Relaxed structures from a DFT study of a free-standing (001) film of 6 cation layers cut from α-PbO2-type (Pbcn) TiO2; indexed on a 4.5 × 5.5 × 4.9 Å cell, bare

They can include metastable forms, forms that only their symmetry keeps from distorting, and reference structures, such as a clean host or a free molecule. Many lattices were held, and may come from another functional. Learned potentials proposed many of the starting structures, and made any amorphous part.

A film (24 O and 12 Ti atoms), relaxed in r2SCAN+rVV10:
36
Lattice="4.5346 0 0 0 5.4975 0 0 0 27.8" pbc="T T F"
O 3.458 2.293 6.998
O 3.301 5.042 7.003
Ti 4.268 0.904 7.831
Ti 2.492 3.65 7.83
O 1.261 2.088 8.542
O 0.963 4.836 8.541
O 3.467 0.719 9.446
O 3.295 3.467 9.444
Ti 2.117 1.864 10.195
Ti 0.109 4.613 10.193
O 1.012 0.66 11.053
O 1.216 3.408 11.053
O 3.273 2.113 11.848
O 3.487 4.862 11.847
Ti 4.436 0.965 12.698
Ti 2.327 3.714 12.698
O 1.195 2.09 13.504
O 1.031 4.839 13.503
O 3.463 0.637 14.297
O 3.299 3.386 14.296
Ti 2.168 1.762 15.102
Ti 0.059 4.511 15.102
O 1.007 0.614 15.953
O 1.221 3.363 15.952
O 3.278 2.068 16.747
O 3.482 4.817 16.747
Ti 4.384 0.863 17.606
Ti 2.377 3.612 17.605
O 1.198 2.01 18.356
O 1.027 4.757 18.354
O 3.531 0.639 19.259
O 3.233 3.388 19.258
Ti 2.002 1.827 19.97
Ti 0.226 4.574 19.969
O 1.193 0.435 20.798
O 1.036 3.184 20.802
